Relaxed surfaces of SnGeS3 (Pnma)

Miller indices refer to the conventional cell with roughly a = 8.8 Å, b = 3.7 Å, c = 13.7 Å. A slab's termination, or an adsorbate's site, needn't be the most stable one. Unless it was free, the lattice is the bulk crystal's, which may come from another functional.

A (103) slab (12 Ge, 36 S and 12 Sn atoms), relaxed in r2SCAN+rVV10:
60
Lattice="3.652 0 0 0 30.5416 0 0 0 30.3169" pbc="T T F"
Ge 0.913 28.309 6.895
S 2.739 29.934 6.955
S 0.913 28.113 9.304
Sn 2.739 29.904 9.497
S 2.739 15.92 9.617
S 0.913 1.168 9.657
S 0.913 12.66 9.674
S 0.913 19.17 9.829
Sn 2.739 13.796 11.041
Sn 0.913 16.994 11.084
Ge 0.913 10.731 11.225
Ge 2.739 20.058 11.229
S 2.739 6.977 11.341
Ge 0.913 5.319 11.373
S 2.739 29.736 12.053
Sn 0.913 1 12.222
S 2.739 2.77 12.437
S 2.739 11.717 12.52
S 0.913 14.857 12.52
S 2.739 18.019 12.563
S 0.913 26.95 13.525
S 2.739 23.723 13.648
S 0.913 5.328 13.817
Sn 2.739 7.119 13.855
S 0.913 8.933 13.891
S 0.913 20.574 13.951
S 0.913 0.876 14.748
Ge 2.739 27.994 14.796
Ge 2.739 2.508 14.939
Sn 0.913 24.904 15.01
Sn 2.739 21.758 15.306
Ge 0.913 13.612 15.378
Ge 0.913 18.668 15.521
S 2.739 15.244 15.569
S 2.739 7.187 16.426
S 2.739 26.088 16.365
Sn 0.913 9.001 16.462
S 2.739 10.792 16.5
S 0.913 22.939 16.669
S 2.739 19.712 16.792
S 2.739 1.263 17.796
S 0.913 4.403 17.797
S 0.913 28.642 17.754
S 0.913 13.35 17.88
Sn 2.739 15.12 18.095
S 0.913 16.926 18.264
Ge 2.739 10.801 18.944
S 0.913 9.143 18.976
Ge 2.739 5.389 19.092
Ge 0.913 26.604 19.088
Sn 2.739 29.667 19.232
Sn 0.913 2.324 19.275
S 2.739 27.491 20.488
S 2.739 3.46 20.643
S 0.913 0.2 20.7
S 2.739 14.952 20.659
Sn 0.913 16.758 20.82
S 2.739 18.549 21.013
S 0.913 16.728 23.362
Ge 2.739 18.353 23.421

A (102) slab (8 Ge, 24 S and 8 Sn atoms), relaxed in r2SCAN+rVV10 with the first 20 atoms held:
40
Lattice="3.652 0 0 0 22.8586 0 0 0 28.7431" pbc="T T F"
S 0.913 12.603 12.318
S 2.739 21.776 12.524
Ge 0.913 5.291 12.664
Sn 0.913 0.703 12.887
S 2.739 15.792 12.874
S 2.739 6.903 13.028
S 2.739 2.437 13.29
Ge 0.913 10.382 13.475
S 0.913 18.89 13.458
Sn 2.739 13.437 13.891
Sn 0.913 16.601 14.506
S 2.739 11.148 14.939
Ge 2.739 19.656 14.922
S 0.913 4.742 15.107
S 0.913 0.276 15.369
Sn 2.739 6.477 15.51
S 0.913 14.245 15.523
Ge 2.739 1.888 15.733
S 0.913 8.262 15.873
S 2.739 17.435 16.079
Ge 0.913 20.914 7.244
S 2.739 22.524 7.481
S 0.913 20.456 9.615
Sn 2.739 22.213 10.004
S 0.913 1.138 10.357
S 0.913 19.762 17.869
S 2.739 6.079 18.05
S 2.739 0.022 18.421
Sn 0.913 7.863 18.395
S 2.739 9.608 18.813
Ge 0.913 17.532 18.849
S 0.913 3.115 18.942
Sn 2.739 20.535 19.491
Sn 0.913 0.814 20.051
Ge 2.739 3.864 20.385
S 2.739 18.183 20.375
S 0.913 7.495 20.915
S 0.913 21.35 21.116
Ge 2.739 9.101 21.182
S 2.739 1.714 21.591

A (101) slab (8 Ge, 24 S and 8 Sn atoms), relaxed in r2SCAN+rVV10:
40
Lattice="3.652 0 0 0 16.6238 0 0 0 31.2353" pbc="T T F"
Ge 0.913 16.159 7.205
S 2.739 0.966 7.979
S 0.913 6.606 9.258
S 0.913 14.907 9.276
Ge 0.913 4.168 9.702
Sn 2.739 16.42 10.247
S 2.739 9.482 10.78
Sn 2.739 6.946 11.003
S 0.913 1.37 11.146
S 2.739 4.414 11.309
S 0.913 12.221 12.428
S 2.739 15.236 12.498
Sn 0.913 9.716 12.588
S 0.913 7.155 12.813
Sn 0.913 0.181 13.438
Ge 2.739 12.414 14.069
S 2.739 1.681 14.382
S 2.739 9.953 14.367
Ge 0.913 4.607 14.723
S 2.739 5.995 15.613
S 0.913 15.565 15.622
Ge 2.739 0.329 16.513
S 0.913 3.255 16.854
S 0.913 11.607 16.868
Ge 0.913 9.146 17.166
Sn 2.739 4.755 17.798
S 2.739 14.405 18.422
Sn 2.739 11.844 18.647
S 0.913 6.323 18.737
S 2.739 9.339 18.807
S 0.913 0.522 19.926
S 2.739 3.566 20.089
Sn 0.913 14.614 20.232
S 0.913 12.078 20.455
Sn 0.913 5.14 20.988
Ge 2.739 0.768 21.534
S 2.739 6.652 21.959
S 2.739 14.954 21.977
S 0.913 3.97 23.256
Ge 2.739 5.401 24.031

A (100) slab (8 Ge, 24 S and 8 Sn atoms), relaxed in r2SCAN+rVV10:
40
Lattice="3.652 0 0 0 13.9389 0 0 0 36.1009" pbc="T T F"
Ge 0.913 2.232 7.15
S 0.913 0.03 8.15
S 2.739 2.968 8.595
Sn 2.739 0.716 9.816
S 2.739 12.402 10.984
S 0.913 1.525 11.429
Ge 0.913 4.684 11.75
Sn 0.913 13.179 12.643
S 0.913 6.97 12.73
S 2.739 4.002 13.23
S 0.913 10.985 13.854
S 2.739 0.013 14.251
Sn 2.739 6.275 14.361
Ge 2.739 11.704 15.342
S 2.739 8.504 15.617
S 0.913 5.462 15.999
Ge 0.913 2.261 16.181
S 0.913 13.928 17.226
Sn 0.913 7.693 17.251
S 2.739 2.952 17.679
S 0.913 9.921 18.422
Sn 2.739 0.724 18.85
S 2.739 6.959 18.875
Ge 2.739 9.23 19.92
S 2.739 12.432 20.102
S 0.913 1.534 20.484
Ge 0.913 4.734 20.759
Sn 0.913 13.244 21.74
S 0.913 6.982 21.85
S 2.739 4.015 22.246
S 0.913 10.971 22.871
S 2.739 0.001 23.371
Sn 2.739 6.209 23.458
Ge 2.739 11.654 24.351
S 2.739 8.494 24.672
S 0.913 5.432 25.116
Sn 0.913 7.686 26.285
S 0.913 9.937 27.506
S 2.739 7 27.951
Ge 2.739 9.202 28.951
